Relaxed structures from a DFT study of N on O's site in amorphous In-Zn oxide (In:Zn = 5:1)

They can include metastable forms and reference structures, such as a clean host or a free molecule. Learned potentials proposed many of the starting structures, and made any amorphous part.

A periodic cell (In60NO101Zn12, charge +1), relaxed in r2SCAN:
174
Lattice="13.2382 0 0 0 13.2382 0 0 0 13.2382" pbc="T T T"
O 7.376 2.353 0.244
In 11.154 1.669 0.333
O 12.118 8.688 0.326
In 13.098 12.214 0.259
Zn 7.306 8.189 0.368
O 5.979 6.733 0.549
O 1.947 8.367 0.583
In 5.414 1.891 0.719
In 2.346 10.326 0.702
In 5.496 11.061 0.791
O 10.456 6.274 0.903
In 3.959 7.568 0.931
Zn 8.055 12.673 0.951
O 6.037 13.087 1.034
O 10.269 3.403 1.143
O 11.303 11.413 1.081
O 1.327 3.393 1.312
In 3.32 4.186 1.415
O 2.595 6.046 1.447
In 0.711 7.048 1.538
O 9.465 0.611 1.584
O 12.469 0.705 1.642
O 4.256 9.642 1.648
In 1.412 1.383 1.729
O 3.623 2.102 1.929
O 0.814 11.075 1.857
In 8.354 2.518 2.118
O 10.068 9.267 2.127
In 12.197 9.752 2.22
O 7.275 11.258 2.193
O 7.759 7.885 2.279
O 13.011 5.464 2.42
Zn 9.674 7.324 2.355
O 7.856 4.685 2.474
In 6.427 6.157 2.573
In 11.108 4.561 2.739
In 10.989 12.796 2.743
O 6.406 1.916 2.836
O 4.748 7.382 2.997
O 4.553 4.617 3.171
O 13.129 8.174 3.304
In 8.306 9.773 3.267
In 6.119 13.039 3.259
O 1.434 0.379 3.503
O 9.627 3.12 3.748
O 12.19 11.325 3.702
O 12.448 3.243 3.801
In 4.592 9.382 3.776
In 4.382 2.655 3.871
N 10.358 6.273 3.865
In 1.13 11.517 3.929
In 0.799 4.585 4.041
O 2.534 9.855 3.974
O 4.934 11.434 4.231
O 10.515 0.397 4.547
O 9.536 10.905 4.523
O 4.641 0.748 4.571
In 8.345 4.554 4.562
In 4.126 6.153 4.647
O 2.038 6.378 4.625
Zn 11.934 7.079 4.63
O 6.72 9.417 4.625
O 2.255 3.158 4.757
O 6.424 5.875 4.899
In 1.357 8.439 4.853
In 11.091 2.3 5.043
O 9.507 6.157 5.115
O 7.273 13.049 5.071
In 1.281 1.248 5.412
In 11.389 10.351 5.424
Zn 3.727 12.519 5.487
O 13.003 5.685 5.649
O 4.489 8.08 5.613
O 0.274 10.13 5.569
Zn 6.594 7.723 5.658
O 1.863 12.35 5.756
In 9.252 12.56 5.783
O 11.168 8.385 5.85
In 6.326 11.141 5.879
O 4.957 3.045 5.961
O 7.632 3.148 5.954
In 6.023 1.197 6.202
O 12.678 1.646 6.291
Zn 6.196 4.47 6.37
O 10.478 3.532 6.686
O 3.702 5.472 6.753
In 3.126 3.4 6.927
In 1.623 6.089 6.881
O 2.69 1.407 7.017
O 7.886 7.913 7.012
O 1.663 8.139 6.988
O 5.07 12.562 6.968
O 8.043 11.372 7.141
O 11.18 11.697 7.052
In 12.168 4.553 7.231
In 9.89 7.432 7.186
In 0.905 11.074 7.285
O 9.603 0.766 7.383
O 1.119 4.103 7.402
In 3.693 8.807 7.427
O 5.548 9.902 7.53
In 8.746 2.695 7.648
In 11.762 0.456 7.76
O 11.711 6.569 8.015
O 6.943 1.349 8.06
O 6.528 5.124 8.081
O 0.404 12.86 8.2
In 7.586 9.552 8.253
O 2.731 10.61 8.259
O 9.75 9.165 8.626
O 13.011 9.917 8.724
In 8.087 12.888 8.707
In 2.25 0.515 8.795
In 4.67 5.656 8.815
In 4.796 11.469 8.87
O 4.108 7.615 9.031
In 13.16 7.846 9.027
In 11.118 10.689 9.034
O 3.475 3.944 9.143
O 12.307 4.173 9.329
O 1.305 6.236 9.287
O 9.302 6.488 9.382
In 1.236 4.08 9.55
O 8.937 3.432 9.592
O 6.832 11.384 9.593
O 9.769 12.085 9.633
O 4.216 0.122 9.711
O 11.676 1.24 9.695
Zn 5.78 1.276 9.695
In 7.683 5.279 9.799
Zn 11.137 5.795 9.857
O 1.593 2.053 10.109
O 7.272 8.749 10.186
In 2.065 10.414 10.416
O 5.927 3.034 10.462
In 10.968 3.048 10.532
In 9.656 8.246 10.54
O 4.173 10.219 10.522
O 1.706 12.544 10.491
O 7.741 0.594 10.628
O 5.857 6.134 10.592
O 1.09 8.577 10.709
O 11.688 7.49 10.754
In 5.175 8.302 10.753
In 0.092 0.899 11.045
In 3.937 3.322 11.196
O 11.014 10.053 11.191
In 7.751 2.541 11.442
In 1.945 6.784 11.427
In 7.494 10.52 11.361
In 9.787 13.132 11.359
O 2.089 4.531 11.529
O 10.87 4.902 11.624
Zn 12.811 9.334 11.82
O 9.794 1.938 11.942
O 7.798 4.734 11.922
In 3.132 13.153 11.893
O 3.81 7.384 12.045
O 4.23 1.548 12.235
O 12.551 2.644 12.162
O 11.767 13.182 12.162
O 0.903 10.749 12.31
Zn 5.939 5.384 12.405
O 8.837 8.644 12.447
O 8.759 11.663 12.608
Zn 11.649 6.858 12.681
O 6.206 9.62 12.707
O 0.289 6.224 12.76
In 0.446 4.18 12.889
O 1.346 0.486 13.029
O 4.723 4.028 13.101
In 9.43 4.844 13.122
In 10.22 9.995 13.235
O 3.682 11.704 13.2

A periodic cell (In60NO101Zn12, charge +1), relaxed in HSE06:
174
Lattice="13.2382 0 0 0 13.2382 0 0 0 13.2382" pbc="T T T"
O 7.368 2.327 0.24
In 11.153 1.689 0.316
O 12.078 8.768 0.29
In 13.097 12.226 0.255
Zn 7.298 8.211 0.379
O 5.975 6.738 0.553
In 5.41 1.874 0.718
O 1.944 8.376 0.691
In 2.336 10.329 0.733
O 10.418 6.335 0.817
In 5.478 11.075 0.826
In 3.967 7.583 0.925
Zn 8.054 12.682 0.945
O 10.281 3.429 1.143
O 11.303 11.436 1.071
O 6.019 13.081 1.055
O 1.358 3.38 1.265
In 3.34 4.167 1.428
O 2.645 6.027 1.398
O 9.472 0.63 1.558
O 12.46 0.731 1.627
In 0.78 6.985 1.599
In 1.407 1.391 1.738
O 4.256 9.649 1.669
O 3.641 2.098 1.944
O 0.803 11.093 1.86
In 8.351 2.527 2.108
O 10.065 9.291 2.118
In 12.197 9.758 2.202
O 7.289 11.287 2.214
Zn 9.687 7.333 2.325
O 7.767 7.899 2.282
O 7.808 4.674 2.501
O 13.031 5.437 2.464
In 6.44 6.19 2.583
In 11.004 12.821 2.719
O 6.421 1.902 2.835
In 11.117 4.533 2.775
O 4.75 7.38 2.997
O 4.515 4.598 3.206
O 13.135 8.18 3.288
In 8.309 9.789 3.267
In 6.138 13.041 3.276
O 1.415 0.379 3.499
O 9.624 3.114 3.741
O 12.171 11.322 3.687
N 10.365 6.261 3.831
In 4.587 9.379 3.785
In 4.405 2.642 3.881
O 12.433 3.255 3.861
In 1.11 11.518 3.931
O 2.533 9.869 3.979
In 0.786 4.577 4.112
O 4.956 11.423 4.23
O 10.459 0.394 4.502
O 4.648 0.739 4.571
In 8.337 4.544 4.552
In 4.124 6.157 4.647
O 2.039 6.38 4.612
Zn 11.926 7.088 4.613
O 6.724 9.419 4.621
O 9.516 10.87 4.569
O 2.234 3.138 4.779
In 1.363 8.448 4.836
O 6.409 5.877 4.906
O 9.521 6.136 5.044
In 11.077 2.266 5.057
O 7.263 13.041 5.093
In 1.282 1.219 5.42
In 11.39 10.356 5.414
Zn 3.731 12.484 5.46
O 4.489 8.086 5.611
O 0.269 10.134 5.56
O 13.009 5.719 5.679
Zn 6.602 7.724 5.654
O 1.867 12.333 5.745
O 11.147 8.394 5.827
In 9.248 12.55 5.778
In 6.338 11.129 5.881
O 4.96 3.011 5.984
O 7.656 3.193 5.977
In 5.991 1.153 6.232
O 12.66 1.531 6.245
Zn 6.191 4.46 6.382
O 10.52 3.508 6.694
O 3.694 5.451 6.742
In 3.11 3.391 6.908
In 1.639 6.107 6.886
O 1.701 8.143 6.94
O 2.652 1.413 7.042
O 7.894 7.923 7.018
O 11.168 11.687 7.035
O 5.06 12.532 6.962
In 12.152 4.599 7.24
In 9.888 7.489 7.181
O 8.037 11.369 7.156
O 9.618 0.769 7.348
In 0.913 11.042 7.287
O 1.12 4.131 7.397
In 3.7 8.806 7.425
O 5.547 9.902 7.536
In 8.766 2.684 7.637
In 11.771 0.42 7.771
O 6.962 1.317 8.048
O 11.649 6.591 8.026
O 6.517 5.125 8.098
O 0.416 12.812 8.21
In 7.562 9.546 8.272
O 2.723 10.585 8.273
O 9.71 9.181 8.657
O 12.953 9.867 8.662
In 8.125 12.88 8.707
In 2.245 0.501 8.81
In 4.664 5.629 8.813
In 4.818 11.464 8.875
O 4.106 7.582 8.999
In 11.101 10.688 9.013
O 3.471 3.939 9.148
In 13.118 7.839 9.064
O 12.314 4.199 9.313
O 1.275 6.256 9.286
In 1.235 4.079 9.531
O 9.262 6.505 9.461
O 8.941 3.433 9.57
O 6.871 11.384 9.609
O 9.892 12.214 9.576
O 4.224 0.104 9.69
Zn 5.801 1.252 9.692
O 11.761 1.292 9.657
In 7.665 5.268 9.811
Zn 11.099 5.794 9.871
O 1.598 2.053 10.108
O 7.193 8.746 10.188
In 2.109 10.416 10.441
O 5.928 2.999 10.482
In 10.981 3.035 10.497
O 4.196 10.2 10.499
O 1.727 12.542 10.51
O 7.77 0.596 10.615
O 5.824 6.096 10.608
In 9.667 8.258 10.558
In 5.146 8.262 10.717
O 1.085 8.602 10.709
O 11.681 7.49 10.764
In 0.101 0.919 11.052
In 3.941 3.312 11.193
O 10.998 10.072 11.162
In 7.761 2.529 11.444
In 1.925 6.789 11.416
In 7.461 10.488 11.384
In 9.787 13.12 11.371
O 2.08 4.547 11.495
O 10.899 4.849 11.595
Zn 12.81 9.397 11.801
O 9.811 1.932 11.92
O 7.819 4.71 11.925
In 3.115 13.151 11.928
O 3.761 7.45 12.04
O 11.779 13.194 12.148
O 4.208 1.542 12.242
O 12.565 2.647 12.168
O 0.926 10.762 12.324
Zn 5.962 5.359 12.432
O 8.806 8.722 12.413
O 8.749 11.672 12.586
Zn 11.696 6.924 12.706
O 0.311 6.227 12.797
O 6.208 9.657 12.767
In 0.47 4.178 12.862
O 1.345 0.482 13.054
O 4.715 4.011 13.095
In 9.483 4.841 13.075
In 10.218 10.022 13.226
O 3.672 11.675 13.19

A periodic cell (In60NO101Zn12, net moment 1 μB), relaxed in r2SCAN:
174
Lattice="13.2382 0 0 0 13.2382 0 0 0 13.2382" pbc="T T T"
In 9.258 4.853 0.039
In 10.036 10.273 0.008
O 7.425 2.017 0.2
In 11.15 1.644 0.314
In 13.119 12.219 0.251
Zn 7.245 8.266 0.369
O 2.03 8.297 0.474
O 12.364 8.476 0.528
Zn 7.903 0.007 0.596
O 6 6.756 0.558
In 2.325 10.277 0.641
In 5.392 1.94 0.691
In 5.482 11.068 0.845
O 10.497 6.209 1.017
In 4 7.538 0.963
O 10.336 3.377 1.129
O 11.332 11.433 1.088
O 5.921 13.123 1.051
O 1.355 3.392 1.265
In 3.332 4.239 1.434
In 0.668 7.114 1.49
O 9.484 0.685 1.571
O 12.479 0.692 1.647
In 1.444 1.386 1.702
O 2.609 6.091 1.663
O 4.22 9.618 1.668
O 7.92 4.684 1.801
O 3.669 2.187 1.945
O 0.806 11.005 1.854
O 10.019 9.361 2.071
In 8.414 2.61 2.215
In 12.161 9.744 2.229
Zn 9.687 7.434 2.269
O 7.761 7.922 2.262
O 7.153 11.274 2.255
O 13.057 5.53 2.47
In 11.191 4.601 2.629
In 6.567 6.091 2.576
In 10.947 12.798 2.734
O 6.466 1.946 2.843
O 4.856 7.364 3.033
O 4.684 4.663 3.2
In 6.14 13.017 3.242
In 8.239 9.812 3.263
O 1.591 0.308 3.412
O 13.013 8.172 3.408
O 12.512 3.253 3.724
O 12.148 11.328 3.733
In 4.534 2.677 3.845
O 9.713 3.38 3.782
N 10.15 6.274 3.768
In 4.554 9.35 3.788
In 1.086 11.496 3.921
In 0.806 4.619 4.076
O 2.479 9.803 4.062
O 4.89 11.392 4.234
O 10.192 0.507 4.389
O 4.6 0.73 4.525
O 9.511 10.914 4.532
In 4.065 6.175 4.603
Zn 11.765 7.024 4.625
O 6.695 9.399 4.649
O 2.312 3.192 4.714
O 1.984 6.396 4.697
O 6.839 5.89 4.81
In 11.18 2.238 4.905
In 1.231 8.434 4.927
In 8.884 4.975 4.955
O 7.164 13.02 5.113
In 1.411 1.244 5.295
Zn 3.678 12.436 5.4
In 11.322 10.317 5.473
O 4.489 8.037 5.635
O 12.892 5.685 5.652
Zn 6.617 7.709 5.668
O 0.185 10.112 5.679
O 1.825 12.338 5.734
In 9.144 12.577 5.73
O 12.685 1.052 5.796
O 10.918 8.322 5.779
O 5.067 3.061 5.932
O 7.93 3.327 5.929
In 6.257 11.088 5.9
In 5.851 1.098 6.256
Zn 6.389 4.45 6.275
O 9.913 5.436 6.716
O 3.701 5.48 6.697
In 3.177 3.419 6.877
In 1.572 6.021 6.895
O 2.776 1.411 6.96
O 10.954 2.824 6.963
O 4.956 12.504 6.96
O 7.867 7.915 7.065
O 1.577 8.083 7.077
O 8 11.318 7.125
O 11.347 11.664 7.151
O 1.11 4.039 7.342
In 11.86 4.733 7.254
In 0.746 11.273 7.304
O 9.513 0.604 7.41
In 9.888 7.414 7.424
In 3.632 8.812 7.422
In 11.73 0.663 7.635
In 8.846 2.648 7.613
O 5.488 9.883 7.553
O 6.909 1.357 8.003
O 6.532 5.133 8.025
O 11.873 6.779 8.194
O 2.631 10.637 8.194
In 7.557 9.547 8.278
O 0.362 13.086 8.269
O 9.767 9.186 8.717
In 8.009 12.851 8.669
In 2.279 0.599 8.778
In 4.687 5.66 8.764
In 0.153 7.952 8.949
O 13.121 10.088 8.934
In 4.662 11.447 8.869
O 4.094 7.613 9.011
O 3.496 3.926 9.089
In 11.125 10.729 9.113
O 12.257 4.261 9.347
O 1.404 6.207 9.287
O 8.946 3.444 9.545
In 1.223 4.091 9.478
O 9.352 6.555 9.545
O 6.668 11.462 9.577
O 4.188 0.151 9.706
O 11.447 1.174 9.699
Zn 5.787 1.269 9.667
In 7.723 5.3 9.738
O 9.508 11.829 9.752
Zn 11.245 5.922 10.001
O 1.492 2.079 10.054
O 7.238 8.845 10.227
In 1.894 10.443 10.355
O 7.739 0.644 10.549
O 5.906 3.014 10.454
O 5.899 6.163 10.53
O 4.024 10.193 10.502
O 1.682 12.581 10.479
In 10.932 3.132 10.554
In 5.138 8.329 10.737
In 9.675 8.325 10.672
O 1.108 8.524 10.747
In 0.017 0.845 10.911
O 11.669 7.571 10.989
In 9.851 -0.001 11.171
In 3.953 3.344 11.176
O 11.024 10.118 11.328
In 7.445 10.672 11.323
In 7.747 2.566 11.409
In 1.989 6.753 11.443
O 2.137 4.494 11.491
O 10.785 4.941 11.741
O 9.782 1.964 11.928
O 7.763 4.69 11.874
Zn 12.756 9.199 11.928
In 3.116 13.138 11.898
O 12.536 2.601 12.08
O 3.893 7.254 12.05
O 11.767 13.158 12.133
O 4.161 1.575 12.243
O 0.835 10.711 12.302
Zn 5.935 5.449 12.365
O 8.81 8.758 12.528
O 8.666 11.871 12.585
O 0.338 6.123 12.749
O 6.183 9.705 12.682
In 0.491 4.084 12.798
Zn 11.652 6.706 12.759
O 1.35 0.476 13.03
O 4.755 4.05 13.116
O 3.662 11.684 13.204

A periodic cell (In60NO101Zn12, net moment 1 μB), relaxed in HSE06:
174
Lattice="13.2382 0 0 0 13.2382 0 0 0 13.2382" pbc="T T T"
In 9.263 4.835 0.031
O 7.405 2.01 0.181
In 13.112 12.214 0.23
In 11.147 1.651 0.299
Zn 7.213 8.292 0.375
Zn 7.896 0.012 0.597
O 5.977 6.761 0.557
O 2.035 8.314 0.564
O 12.395 8.444 0.558
In 5.379 1.925 0.663
In 2.318 10.285 0.665
In 5.456 11.09 0.885
O 10.489 6.173 1.037
In 3.99 7.543 0.963
O 10.33 3.37 1.129
O 11.338 11.436 1.075
O 5.908 13.13 1.075
O 1.385 3.367 1.244
In 3.352 4.227 1.454
In 0.686 7.088 1.511
O 9.487 0.692 1.562
O 12.465 0.702 1.627
O 2.629 6.071 1.643
In 1.42 1.38 1.713
O 4.218 9.629 1.692
O 7.897 4.688 1.771
O 0.798 11.025 1.851
O 3.71 2.197 1.959
O 10.011 9.381 2.037
In 8.413 2.628 2.206
O 7.756 7.941 2.25
In 12.161 9.739 2.213
Zn 9.68 7.448 2.253
O 7.157 11.297 2.264
O 13.058 5.53 2.513
In 11.197 4.593 2.62
In 6.576 6.11 2.574
In 10.964 12.813 2.719
O 6.508 1.936 2.857
O 4.858 7.362 3.036
O 4.683 4.659 3.226
In 8.239 9.831 3.253
In 6.163 13.02 3.257
O 1.555 0.32 3.42
O 13.013 8.185 3.421
O 12.48 3.268 3.741
O 12.141 11.317 3.713
In 4.609 2.669 3.836
O 9.709 3.413 3.77
N 10.137 6.303 3.785
In 4.55 9.35 3.797
In 1.074 11.496 3.915
In 0.78 4.607 4.126
O 2.477 9.813 4.07
O 4.908 11.383 4.243
O 10.221 0.496 4.387
O 4.627 0.729 4.519
O 9.506 10.901 4.541
In 4.051 6.184 4.591
Zn 11.776 7.03 4.648
O 6.704 9.404 4.641
O 2.274 3.186 4.732
O 1.977 6.401 4.698
O 6.87 5.894 4.8
In 11.158 2.248 4.917
In 1.235 8.444 4.919
In 8.898 4.986 4.977
O 7.176 13.011 5.123
In 1.4 1.238 5.309
Zn 3.688 12.433 5.391
In 11.329 10.319 5.46
O 4.479 8.043 5.628
O 12.901 5.686 5.695
Zn 6.646 7.714 5.654
O 0.191 10.12 5.673
O 1.828 12.336 5.712
In 9.155 12.569 5.725
O 12.681 1.103 5.827
O 10.926 8.342 5.8
O 5.082 3.032 5.934
In 6.269 11.081 5.902
O 7.96 3.354 5.954
In 5.852 1.068 6.265
Zn 6.398 4.44 6.282
O 3.717 5.457 6.669
O 9.918 5.505 6.713
O 10.928 2.875 6.941
In 3.182 3.402 6.851
In 1.603 6.013 6.882
O 2.76 1.405 6.968
O 4.96 12.488 6.957
O 7.872 7.949 7.073
O 1.584 8.066 7.065
O 7.995 11.315 7.135
O 11.322 11.661 7.122
O 1.156 4.05 7.343
In 11.822 4.772 7.271
In 0.78 11.257 7.291
O 9.529 0.611 7.384
In 9.884 7.461 7.438
In 3.641 8.809 7.415
In 11.738 0.641 7.632
In 8.853 2.634 7.621
O 5.482 9.889 7.556
O 6.923 1.324 7.993
O 6.542 5.139 8.032
O 11.855 6.823 8.234
O 2.632 10.613 8.192
O 0.376 13.053 8.245
In 7.53 9.549 8.302
In 8.042 12.838 8.666
In 2.273 0.59 8.782
In 4.693 5.626 8.751
O 9.733 9.208 8.766
In 0.19 7.959 8.904
O 13.11 10.076 8.9
In 4.682 11.437 8.877
O 4.085 7.57 8.965
O 3.51 3.911 9.082
In 11.134 10.723 9.079
O 12.257 4.282 9.335
O 1.396 6.202 9.29
O 8.946 3.456 9.535
In 1.229 4.082 9.452
O 9.335 6.584 9.581
O 6.701 11.462 9.601
O 4.18 0.126 9.688
Zn 5.8 1.234 9.661
O 11.492 1.222 9.667
In 7.721 5.319 9.745
O 9.614 11.915 9.699
O 1.473 2.072 10.033
Zn 11.24 5.937 10.022
O 7.112 8.833 10.219
In 1.897 10.44 10.364
O 7.772 0.655 10.525
O 5.901 2.967 10.469
In 10.936 3.139 10.537
O 5.863 6.115 10.534
O 4.011 10.173 10.475
O 1.67 12.582 10.491
In 5.079 8.286 10.694
In 9.723 8.337 10.699
O 1.1 8.521 10.724
In 0.001 0.861 10.896
O 11.654 7.552 11.063
In 3.962 3.334 11.167
In 9.834 13.236 11.19
O 11.028 10.114 11.341
In 7.753 2.563 11.395
In 1.965 6.731 11.408
In 7.394 10.61 11.356
O 2.141 4.476 11.453
O 10.774 4.916 11.737
O 9.792 1.964 11.912
O 7.771 4.68 11.868
Zn 12.756 9.179 11.945
In 3.084 13.132 11.919
O 3.834 7.288 12.041
O 12.543 2.606 12.082
O 11.768 13.169 12.117
O 4.125 1.565 12.236
O 0.843 10.698 12.308
Zn 5.947 5.427 12.383
O 8.746 8.854 12.468
O 8.645 11.876 12.555
O 6.155 9.739 12.745
In 0.542 4.053 12.777
O 0.369 6.088 12.764
Zn 11.679 6.663 12.802
O 1.345 0.461 13.061
O 4.74 4.031 13.108
In 10.019 10.311 13.231
O 3.649 11.672 13.198

A periodic cell (In60NO101Zn12, charge -1), relaxed in r2SCAN:
174
Lattice="13.2382 0 0 0 13.2382 0 0 0 13.2382" pbc="T T T"
In 10.028 10.309 0.028
O 3.671 11.711 0.015
O 7.426 2.025 0.196
In 11.165 1.693 0.32
In 13.127 12.228 0.267
O 10.038 6.737 0.42
Zn 7.265 8.269 0.359
O 6.01 6.755 0.547
O 2.049 8.317 0.52
O 12.413 8.487 0.545
Zn 7.917 0.04 0.59
In 5.393 1.937 0.691
In 2.339 10.294 0.678
In 5.495 11.073 0.877
In 4.013 7.547 0.97
O 10.409 3.494 1.096
O 11.343 11.45 1.102
O 5.94 13.129 1.065
O 1.384 3.367 1.238
In 3.338 4.233 1.433
In 0.677 7.117 1.505
O 9.508 0.743 1.567
O 2.618 6.086 1.643
O 12.488 0.722 1.652
In 1.476 1.376 1.702
O 4.226 9.631 1.7
O 7.913 4.677 1.762
O 0.803 11.017 1.874
O 3.677 2.176 1.954
O 10.012 9.366 2.051
In 8.403 2.637 2.208
Zn 9.688 7.365 2.21
In 12.147 9.734 2.246
O 7.746 7.941 2.253
O 7.165 11.28 2.283
O 13.081 5.443 2.355
In 6.588 6.1 2.568
In 11.205 4.544 2.726
In 10.968 12.819 2.724
O 6.463 1.951 2.847
O 4.859 7.359 3.033
O 4.683 4.659 3.202
In 8.247 9.79 3.265
In 6.152 13.021 3.255
O 1.59 0.302 3.418
O 12.997 8.145 3.406
N 10.215 6.178 3.641
O 12.134 11.324 3.738
O 12.538 3.234 3.801
O 9.702 3.28 3.795
In 4.549 9.343 3.808
In 4.539 2.678 3.854
In 1.082 11.487 3.942
In 0.806 4.645 4.067
O 2.471 9.783 4.084
O 4.889 11.391 4.248
O 10.203 0.449 4.406
O 4.607 0.731 4.536
In 4.066 6.173 4.603
O 9.49 10.867 4.575
O 2.316 3.193 4.709
O 1.985 6.392 4.678
Zn 11.631 7.022 4.657
O 6.692 9.395 4.658
O 6.854 5.9 4.796
In 11.17 2.189 4.927
In 8.945 5.007 4.914
In 1.192 8.418 4.931
O 7.166 13.017 5.128
In 1.407 1.252 5.295
Zn 3.682 12.438 5.412
In 11.323 10.324 5.494
O 4.499 8.025 5.643
O 12.895 5.697 5.654
Zn 6.629 7.704 5.669
O 0.193 10.134 5.67
O 1.832 12.344 5.745
In 9.137 12.549 5.748
O 12.687 1.012 5.806
O 5.078 3.071 5.94
O 7.954 3.356 5.913
O 10.959 8.357 5.884
In 6.258 11.081 5.91
In 5.851 1.1 6.269
Zn 6.419 4.466 6.251
O 9.891 5.419 6.749
O 3.682 5.488 6.698
In 3.176 3.426 6.87
In 1.544 6.031 6.906
O 2.783 1.414 6.959
O 10.961 2.802 6.968
O 4.961 12.504 6.974
O 7.873 7.917 7.073
O 1.566 8.087 7.067
In 11.851 4.722 7.233
O 7.991 11.309 7.152
O 11.348 11.661 7.176
O 1.121 4.037 7.342
In 0.754 11.261 7.312
O 9.511 0.6 7.41
In 3.612 8.805 7.416
In 9.885 7.408 7.454
In 8.849 2.659 7.598
O 5.473 9.878 7.558
In 11.732 0.642 7.65
O 6.917 1.353 8.007
O 6.524 5.147 8.009
O 11.861 6.739 8.19
O 2.635 10.639 8.198
In 7.539 9.531 8.303
O 0.374 13.073 8.274
In 8.025 12.844 8.69
In 2.289 0.591 8.775
In 4.674 5.657 8.752
O 9.745 9.183 8.78
O 13.124 10.075 8.95
In 4.681 11.437 8.884
O 4.046 7.601 9.012
In 0.078 7.927 9.044
O 3.487 3.925 9.093
In 11.131 10.717 9.131
O 12.268 4.219 9.312
O 1.375 6.203 9.306
O 8.947 3.443 9.534
In 1.216 4.078 9.48
O 9.344 6.559 9.598
O 6.693 11.452 9.61
O 4.197 0.14 9.71
O 11.468 1.159 9.709
Zn 5.795 1.259 9.67
In 7.704 5.304 9.73
O 9.549 11.848 9.764
Zn 11.234 5.873 9.986
O 1.509 2.068 10.055
O 7.111 8.803 10.202
In 1.896 10.444 10.351
O 7.75 0.655 10.549
O 5.895 2.998 10.456
In 10.945 3.105 10.535
O 5.858 6.12 10.525
O 4.014 10.21 10.518
O 1.691 12.58 10.481
In 5.092 8.317 10.734
In 9.744 8.308 10.726
O 1.139 8.533 10.78
In 0.036 0.841 10.93
O 11.762 7.58 10.868
In 3.943 3.338 11.178
In 9.849 13.235 11.208
In 7.752 2.572 11.4
In 1.993 6.729 11.429
O 11.07 10.096 11.379
In 7.431 10.601 11.359
O 2.117 4.484 11.502
O 10.855 4.893 11.706
O 7.758 4.676 11.845
O 9.789 1.971 11.939
In 3.128 13.12 11.901
Zn 12.813 9.229 11.975
O 12.561 2.591 12.085
O 3.878 7.245 12.062
O 11.776 13.163 12.148
O 4.155 1.568 12.248
O 0.872 10.737 12.321
Zn 5.941 5.437 12.367
O 8.681 8.993 12.394
O 8.659 11.906 12.595
O 0.328 6.15 12.737
Zn 11.677 6.757 12.696
O 6.119 9.691 12.713
In 0.455 4.113 12.831
O 1.363 0.468 13.033
O 4.758 4.037 13.117
In 9.27 4.909 13.229
